Relaxed structures from a DFT study of the solute Ag on the (111) surface of Cu (Fm-3m); unreconstructed, with the A step (close-packed, with a square microfacet), on the vicinal (557) surface with terraces 12.4 Å wide, one Ag per 7.6 Å of step

They can include metastable forms, forms that only their symmetry keeps from distorting, and reference structures, such as a clean host or a free molecule. Many lattices were held, and may come from another functional.

A slab (1 Ag and 83 Cu atoms), relaxed in PBEsol with the first 42 atoms held:
84
Lattice="7.5721 0 0 3.786 12.5568 0 0 0 23.7" pbc="T T F"
Cu 3.155 8.561 5.507
Cu 5.679 8.561 5.507
Cu 8.203 8.561 5.507
Cu 4.417 10.718 5.866
Cu 6.941 10.718 5.866
Cu 9.465 10.718 5.866
Cu 1.893 0.317 6.224
Cu 4.417 0.317 6.224
Cu 6.941 0.317 6.224
Cu 3.155 2.473 6.583
Cu 5.679 2.473 6.583
Cu 8.203 2.473 6.583
Cu 1.893 4.63 6.942
Cu 4.417 4.63 6.942
Cu 6.941 4.63 6.942
Cu 3.155 6.786 7.301
Cu 5.679 6.786 7.301
Cu 8.203 6.786 7.301
Cu 4.417 8.942 7.659
Cu 6.941 8.942 7.659
Cu 9.465 8.942 7.659
Cu 5.679 11.098 8.018
Cu 8.203 11.098 8.018
Cu 10.727 11.098 8.018
Cu 0.631 0.698 8.377
Cu 3.155 0.698 8.377
Cu 5.679 0.698 8.377
Cu 1.893 2.854 8.736
Cu 4.417 2.854 8.736
Cu 6.941 2.854 8.736
Cu 3.155 5.01 9.094
Cu 5.679 5.01 9.094
Cu 8.203 5.01 9.094
Cu 4.417 7.166 9.453
Cu 6.941 7.166 9.453
Cu 9.465 7.166 9.453
Cu 3.155 9.322 9.812
Cu 5.679 9.322 9.812
Cu 8.203 9.322 9.812
Cu 4.417 11.479 10.171
Cu 6.941 11.479 10.171
Cu 9.465 11.479 10.171
Cu 1.893 1.076 10.507
Cu 4.417 1.076 10.507
Cu 6.941 1.074 10.51
Cu 3.155 3.237 10.863
Cu 5.679 3.237 10.861
Cu 8.203 3.237 10.861
Cu 1.894 5.401 11.236
Cu 4.416 5.401 11.236
Cu 6.941 5.397 11.233
Cu 3.155 7.543 11.607
Cu 5.68 7.538 11.598
Cu 8.202 7.538 11.598
Cu 6.941 9.701 11.943
Cu 4.418 9.7 11.963
Cu 9.464 9.7 11.963
Cu 5.678 11.862 12.303
Cu 8.204 11.862 12.303
Cu 10.727 11.864 12.316
Cu 0.633 1.473 12.638
Cu 3.155 1.469 12.641
Cu 5.677 1.473 12.638
Cu 1.893 3.65 12.983
Cu 4.417 3.65 12.983
Cu 6.941 3.644 12.981
Cu 3.155 5.796 13.424
Cu 5.687 5.791 13.422
Cu 8.195 5.791 13.422
Cu 4.445 7.9 13.727
Cu 6.941 7.942 13.725
Cu 9.437 7.9 13.727
Cu 5.72 10.096 14.086
Cu 8.162 10.096 14.086
Ag 3.155 10.051 14.342
Cu 6.941 12.249 14.429
Cu 4.446 12.284 14.435
Cu 9.436 12.284 14.435
Cu 1.899 1.825 14.77
Cu 4.411 1.825 14.77
Cu 6.941 1.818 14.766
Cu 3.155 3.926 15.047
Cu 5.68 3.917 15.046
Cu 8.202 3.917 15.046

A slab (1 Ag and 83 Cu atoms), relaxed in PBEsol with the first 42 atoms held:
84
Lattice="7.5721 0 0 3.786 12.5568 0 0 0 23.7" pbc="T T F"
Cu 3.155 8.561 5.507
Cu 5.679 8.561 5.507
Cu 8.203 8.561 5.507
Cu 4.417 10.718 5.866
Cu 6.941 10.718 5.866
Cu 9.465 10.718 5.866
Cu 1.893 0.317 6.224
Cu 4.417 0.317 6.224
Cu 6.941 0.317 6.224
Cu 3.155 2.473 6.583
Cu 5.679 2.473 6.583
Cu 8.203 2.473 6.583
Cu 1.893 4.63 6.942
Cu 4.417 4.63 6.942
Cu 6.941 4.63 6.942
Cu 3.155 6.786 7.301
Cu 5.679 6.786 7.301
Cu 8.203 6.786 7.301
Cu 4.417 8.942 7.659
Cu 6.941 8.942 7.659
Cu 9.465 8.942 7.659
Cu 5.679 11.098 8.018
Cu 8.203 11.098 8.018
Cu 10.727 11.098 8.018
Cu 0.631 0.698 8.377
Cu 3.155 0.698 8.377
Cu 5.679 0.698 8.377
Cu 1.893 2.854 8.736
Cu 4.417 2.854 8.736
Cu 6.941 2.854 8.736
Cu 3.155 5.01 9.094
Cu 5.679 5.01 9.094
Cu 8.203 5.01 9.094
Cu 4.417 7.166 9.453
Cu 6.941 7.166 9.453
Cu 9.465 7.166 9.453
Cu 3.155 9.322 9.812
Cu 5.679 9.322 9.812
Cu 8.203 9.322 9.812
Cu 4.417 11.479 10.171
Cu 6.941 11.479 10.171
Cu 9.465 11.479 10.171
Cu 1.892 1.078 10.506
Cu 4.417 1.078 10.503
Cu 6.942 1.078 10.506
Cu 3.154 3.236 10.863
Cu 5.68 3.236 10.863
Cu 8.203 3.239 10.868
Cu 1.895 5.399 11.244
Cu 4.417 5.402 11.23
Cu 6.939 5.399 11.244
Cu 3.154 7.547 11.607
Cu 5.68 7.547 11.607
Cu 8.203 7.556 11.612
Cu 4.417 9.711 11.95
Cu 6.939 9.721 11.944
Cu 9.467 9.721 11.944
Cu 5.678 11.873 12.299
Cu 8.203 11.87 12.296
Cu 10.728 11.873 12.299
Cu 0.631 1.462 12.643
Cu 3.16 1.462 12.637
Cu 5.674 1.462 12.637
Cu 1.9 3.615 12.996
Cu 4.417 3.65 12.984
Cu 6.934 3.615 12.996
Cu 3.2 5.825 13.426
Cu 5.634 5.825 13.426
Ag 8.203 5.826 13.66
Cu 4.417 7.99 13.738
Cu 6.908 8.032 13.74
Cu 9.498 8.032 13.74
Cu 3.162 10.127 14.088
Cu 5.672 10.127 14.088
Cu 8.203 10.117 14.083
Cu 4.417 12.23 14.431
Cu 6.948 12.227 14.427
Cu 9.458 12.227 14.427
Cu 1.912 1.757 14.773
Cu 4.417 1.8 14.766
Cu 6.922 1.757 14.773
Cu 3.147 3.903 15.042
Cu 5.687 3.903 15.042
Cu 8.203 3.758 15.13

A slab (1 Ag and 83 Cu atoms), relaxed in PBEsol with the first 42 atoms held:
84
Lattice="7.5721 0 0 3.786 12.5568 0 0 0 23.7" pbc="T T F"
Cu 3.155 8.561 5.507
Cu 5.679 8.561 5.507
Cu 8.203 8.561 5.507
Cu 4.417 10.718 5.866
Cu 6.941 10.718 5.866
Cu 9.465 10.718 5.866
Cu 1.893 0.317 6.224
Cu 4.417 0.317 6.224
Cu 6.941 0.317 6.224
Cu 3.155 2.473 6.583
Cu 5.679 2.473 6.583
Cu 8.203 2.473 6.583
Cu 1.893 4.63 6.942
Cu 4.417 4.63 6.942
Cu 6.941 4.63 6.942
Cu 3.155 6.786 7.301
Cu 5.679 6.786 7.301
Cu 8.203 6.786 7.301
Cu 4.417 8.942 7.659
Cu 6.941 8.942 7.659
Cu 9.465 8.942 7.659
Cu 5.679 11.098 8.018
Cu 8.203 11.098 8.018
Cu 10.727 11.098 8.018
Cu 0.631 0.698 8.377
Cu 3.155 0.698 8.377
Cu 5.679 0.698 8.377
Cu 1.893 2.854 8.736
Cu 4.417 2.854 8.736
Cu 6.941 2.854 8.736
Cu 3.155 5.01 9.094
Cu 5.679 5.01 9.094
Cu 8.203 5.01 9.094
Cu 4.417 7.166 9.453
Cu 6.941 7.166 9.453
Cu 9.465 7.166 9.453
Cu 3.155 9.322 9.812
Cu 5.679 9.322 9.812
Cu 8.203 9.322 9.812
Cu 4.417 11.479 10.171
Cu 6.941 11.479 10.171
Cu 9.465 11.479 10.171
Cu 1.892 1.077 10.507
Cu 4.417 1.08 10.508
Cu 6.942 1.077 10.507
Cu 3.151 3.239 10.864
Cu 5.683 3.239 10.864
Cu 8.203 3.239 10.871
Cu 1.895 5.401 11.239
Cu 4.417 5.405 11.238
Cu 6.939 5.401 11.239
Cu 3.155 7.543 11.608
Cu 5.679 7.543 11.608
Cu 8.203 7.553 11.598
Cu 4.417 9.704 11.951
Cu 6.94 9.707 11.951
Cu 9.466 9.707 11.951
Cu 5.678 11.865 12.3
Cu 8.203 11.866 12.3
Cu 10.728 11.865 12.3
Cu 0.631 1.469 12.645
Cu 3.153 1.469 12.64
Cu 5.681 1.469 12.64
Cu 4.417 3.649 12.971
Cu 1.887 3.655 13.005
Cu 6.947 3.655 13.005
Cu 3.156 5.809 13.438
Cu 5.679 5.809 13.438
Cu 8.203 5.841 13.393
Cu 4.417 7.958 13.735
Cu 6.938 7.962 13.734
Cu 9.468 7.962 13.734
Cu 3.156 10.092 14.083
Cu 5.678 10.092 14.083
Cu 8.203 10.092 14.081
Cu 4.417 12.223 14.425
Cu 6.939 12.217 14.423
Cu 9.467 12.217 14.423
Cu 1.9 1.784 14.764
Cu 4.417 1.772 14.759
Cu 6.934 1.784 14.764
Cu 3.204 3.89 15.047
Cu 5.63 3.89 15.047
Ag 8.203 4.043 15.292

A slab (1 Ag and 84 Cu atoms), relaxed in PBEsol with the first 42 atoms held:
85
Lattice="7.5721 0 0 3.786 12.5568 0 0 0 23.7" pbc="T T F"
Cu 3.155 8.561 5.507
Cu 5.679 8.561 5.507
Cu 8.203 8.561 5.507
Cu 4.417 10.718 5.866
Cu 6.941 10.718 5.866
Cu 9.465 10.718 5.866
Cu 1.893 0.317 6.224
Cu 4.417 0.317 6.224
Cu 6.941 0.317 6.224
Cu 3.155 2.473 6.583
Cu 5.679 2.473 6.583
Cu 8.203 2.473 6.583
Cu 1.893 4.63 6.942
Cu 4.417 4.63 6.942
Cu 6.941 4.63 6.942
Cu 3.155 6.786 7.301
Cu 5.679 6.786 7.301
Cu 8.203 6.786 7.301
Cu 4.417 8.942 7.659
Cu 6.941 8.942 7.659
Cu 9.465 8.942 7.659
Cu 5.679 11.098 8.018
Cu 8.203 11.098 8.018
Cu 10.727 11.098 8.018
Cu 0.631 0.698 8.377
Cu 3.155 0.698 8.377
Cu 5.679 0.698 8.377
Cu 1.893 2.854 8.736
Cu 4.417 2.854 8.736
Cu 6.941 2.854 8.736
Cu 3.155 5.01 9.094
Cu 5.679 5.01 9.094
Cu 8.203 5.01 9.094
Cu 4.417 7.166 9.453
Cu 6.941 7.166 9.453
Cu 9.465 7.166 9.453
Cu 3.155 9.322 9.812
Cu 5.679 9.322 9.812
Cu 8.203 9.322 9.812
Cu 4.417 11.479 10.171
Cu 6.941 11.479 10.171
Cu 9.465 11.479 10.171
Cu 1.892 1.078 10.51
Cu 4.418 1.078 10.51
Cu 6.941 1.078 10.509
Cu 3.155 3.237 10.862
Cu 5.679 3.239 10.864
Cu 8.204 3.239 10.864
Cu 1.892 5.404 11.241
Cu 4.418 5.404 11.241
Cu 6.941 5.403 11.242
Cu 3.155 7.546 11.621
Cu 5.679 7.551 11.603
Cu 8.203 7.551 11.603
Cu 4.418 9.703 11.958
Cu 6.941 9.705 11.956
Cu 9.464 9.703 11.958
Cu 5.679 11.863 12.302
Cu 8.203 11.863 12.302
Cu 10.727 11.864 12.301
Cu 0.632 1.466 12.644
Cu 3.155 1.465 12.641
Cu 5.678 1.466 12.644
Cu 1.891 3.643 12.989
Cu 4.419 3.643 12.989
Cu 6.941 3.636 12.985
Cu 3.155 5.809 13.431
Cu 5.648 5.813 13.406
Cu 8.234 5.813 13.406
Cu 6.941 7.98 13.748
Cu 4.419 7.963 13.756
Cu 9.463 7.963 13.756
Cu 3.155 10.101 14.088
Cu 5.679 10.104 14.091
Cu 8.203 10.104 14.091
Cu 4.417 12.231 14.427
Cu 6.941 12.236 14.427
Cu 9.465 12.231 14.427
Cu 1.889 1.806 14.764
Cu 4.421 1.806 14.764
Cu 6.941 1.802 14.762
Cu 3.155 3.907 15.046
Cu 5.674 3.919 15.081
Cu 8.208 3.919 15.081
Ag 6.941 6.156 15.604

A slab (1 Ag and 84 Cu atoms), relaxed in PBEsol with the first 42 atoms held:
85
Lattice="7.5721 0 0 3.786 12.5568 0 0 0 23.7" pbc="T T F"
Cu 3.155 8.561 5.507
Cu 5.679 8.561 5.507
Cu 8.203 8.561 5.507
Cu 4.417 10.718 5.866
Cu 6.941 10.718 5.866
Cu 9.465 10.718 5.866
Cu 1.893 0.317 6.224
Cu 4.417 0.317 6.224
Cu 6.941 0.317 6.224
Cu 3.155 2.473 6.583
Cu 5.679 2.473 6.583
Cu 8.203 2.473 6.583
Cu 1.893 4.63 6.942
Cu 4.417 4.63 6.942
Cu 6.941 4.63 6.942
Cu 3.155 6.786 7.301
Cu 5.679 6.786 7.301
Cu 8.203 6.786 7.301
Cu 4.417 8.942 7.659
Cu 6.941 8.942 7.659
Cu 9.465 8.942 7.659
Cu 5.679 11.098 8.018
Cu 8.203 11.098 8.018
Cu 10.727 11.098 8.018
Cu 0.631 0.698 8.377
Cu 3.155 0.698 8.377
Cu 5.679 0.698 8.377
Cu 1.893 2.854 8.736
Cu 4.417 2.854 8.736
Cu 6.941 2.854 8.736
Cu 3.155 5.01 9.094
Cu 5.679 5.01 9.094
Cu 8.203 5.01 9.094
Cu 4.417 7.166 9.453
Cu 6.941 7.166 9.453
Cu 9.465 7.166 9.453
Cu 3.155 9.322 9.812
Cu 5.679 9.322 9.812
Cu 8.203 9.322 9.812
Cu 4.417 11.479 10.171
Cu 6.941 11.479 10.171
Cu 9.465 11.479 10.171
Cu 1.894 1.08 10.505
Cu 4.417 1.071 10.516
Cu 6.94 1.08 10.505
Cu 3.155 3.234 10.866
Cu 5.679 3.234 10.866
Cu 8.203 3.236 10.865
Cu 1.895 5.403 11.239
Cu 4.417 5.402 11.238
Cu 6.939 5.403 11.239
Cu 3.159 7.547 11.618
Cu 5.675 7.547 11.618
Cu 8.203 7.542 11.606
Cu 4.417 9.707 11.941
Cu 6.939 9.705 11.951
Cu 9.467 9.705 11.951
Cu 5.68 11.868 12.293
Cu 8.203 11.859 12.325
Cu 10.726 11.868 12.293
Cu 0.631 1.463 12.644
Cu 3.153 1.459 12.653
Cu 5.681 1.459 12.653
Cu 1.893 3.65 12.985
Cu 4.417 3.647 12.985
Cu 6.941 3.65 12.985
Cu 3.158 5.81 13.432
Cu 5.676 5.81 13.432
Cu 8.203 5.807 13.428
Cu 6.945 7.947 13.736
Cu 9.461 7.947 13.736
Cu 4.417 7.961 13.764
Cu 3.128 10.081 14.068
Cu 5.706 10.081 14.068
Cu 8.203 10.087 14.091
Cu 4.417 12.26 14.422
Cu 6.935 12.222 14.457
Cu 9.471 12.222 14.457
Cu 1.896 1.807 14.773
Cu 4.417 1.796 14.774
Cu 6.939 1.807 14.773
Cu 3.156 3.908 15.042
Cu 5.678 3.908 15.042
Cu 8.203 3.91 15.042
Ag 4.417 10.465 16.208

A slab (1 Ag and 84 Cu atoms), relaxed in PBEsol with the first 42 atoms held:
85
Lattice="7.5721 0 0 3.786 12.5568 0 0 0 23.7" pbc="T T F"
Cu 3.155 8.561 5.507
Cu 5.679 8.561 5.507
Cu 8.203 8.561 5.507
Cu 4.417 10.718 5.866
Cu 6.941 10.718 5.866
Cu 9.465 10.718 5.866
Cu 1.893 0.317 6.224
Cu 4.417 0.317 6.224
Cu 6.941 0.317 6.224
Cu 3.155 2.473 6.583
Cu 5.679 2.473 6.583
Cu 8.203 2.473 6.583
Cu 1.893 4.63 6.942
Cu 4.417 4.63 6.942
Cu 6.941 4.63 6.942
Cu 3.155 6.786 7.301
Cu 5.679 6.786 7.301
Cu 8.203 6.786 7.301
Cu 4.417 8.942 7.659
Cu 6.941 8.942 7.659
Cu 9.465 8.942 7.659
Cu 5.679 11.098 8.018
Cu 8.203 11.098 8.018
Cu 10.727 11.098 8.018
Cu 0.631 0.698 8.377
Cu 3.155 0.698 8.377
Cu 5.679 0.698 8.377
Cu 1.893 2.854 8.736
Cu 4.417 2.854 8.736
Cu 6.941 2.854 8.736
Cu 3.155 5.01 9.094
Cu 5.679 5.01 9.094
Cu 8.203 5.01 9.094
Cu 4.417 7.166 9.453
Cu 6.941 7.166 9.453
Cu 9.465 7.166 9.453
Cu 3.155 9.322 9.812
Cu 5.679 9.322 9.812
Cu 8.203 9.322 9.812
Cu 4.417 11.479 10.171
Cu 6.941 11.479 10.171
Cu 9.465 11.479 10.171
Cu 1.893 1.073 10.512
Cu 4.417 1.074 10.511
Cu 6.941 1.074 10.511
Cu 3.155 3.236 10.864
Cu 5.679 3.233 10.866
Cu 8.203 3.236 10.864
Cu 1.893 5.404 11.241
Cu 4.418 5.402 11.238
Cu 6.94 5.402 11.238
Cu 3.156 7.546 11.611
Cu 5.679 7.544 11.624
Cu 8.202 7.546 11.611
Cu 9.465 9.707 11.929
Cu 4.415 9.701 11.95
Cu 6.943 9.701 11.95
Cu 5.679 11.859 12.31
Cu 8.205 11.862 12.304
Cu 10.725 11.862 12.304
Cu 0.631 1.465 12.645
Cu 3.155 1.465 12.645
Cu 5.679 1.457 12.651
Cu 1.893 3.648 12.984
Cu 4.419 3.646 12.984
Cu 6.94 3.646 12.984
Cu 3.159 5.803 13.43
Cu 5.679 5.809 13.434
Cu 8.199 5.803 13.43
Cu 9.465 7.937 13.726
Cu 4.414 7.956 13.762
Cu 6.944 7.956 13.762
Cu 3.179 10.109 14.07
Cu 5.679 10.095 14.087
Cu 8.179 10.109 14.07
Cu 4.42 12.235 14.433
Cu 6.938 12.235 14.433
Cu 9.465 12.215 14.459
Cu 1.893 1.8 14.768
Cu 4.419 1.794 14.772
Cu 6.94 1.794 14.772
Cu 3.156 3.902 15.04
Cu 5.679 3.901 15.041
Cu 8.202 3.902 15.04
Ag 9.465 9.092 15.992
